Trigonal Y8Ge3Se5 from first principles

Y8Ge3Se5 was built from La8Ge3Se5 (R-3m; itself a constructed crystal) by replacing La by Y.

The geometry is from PBEsol (VASP, 500 eV cutoff) under symmetry constraints. Values from the machine-learned potential PET-OMat-S follow a separate relaxation.

Computing times, on virtual CPUs of a shared Intel Xeon server
Method | k-points | One run
PBEsol (VASP) | 5×5×5 | not given
r2SCAN (GPAW) | 5×5×5 | 28 min on 8 CPUs
PET-OMat-S | n/a | under 1 s on 1 CPU
One run is the wall time to compute the 16-atom cell from scratch, at fixed geometry with those k-points, plus any analysis of its bands, orbitals and charges, which differs between methods.

The density of states is a broadened average over interpolated bands, and can be 20% or more from the value at the Fermi level itself.

Trigonal, R-3m (No. 166, hexagonal axes), with a = 8.133 Å, c = 19.933 Å
Ge 9d (0, 1/2, 1/2)
Se 3a (0, 0, 0), 3b (0, 0, 1/2), 9e (0, 1/2, 0)
Y 6c (0, 0, 0.2466), 18h (0.1635, 0.3270, 0.0865)

Property | PBEsol | PET-OMat-S
Formation energy (eV/atom) | −1.600 | −1.555
Volume per atom (Å³) | 23.79 | 24.86
Bulk modulus (GPa) | n/a | 68
Density of states within 0.4 eV of E_F (states/eV per atom) | 0.27 | n/a

It has no band gap in PBEsol, and the states at the Fermi level are mainly Y d.

At 0 K, PET-OMat-S finds no imaginary vibration at the zone centre.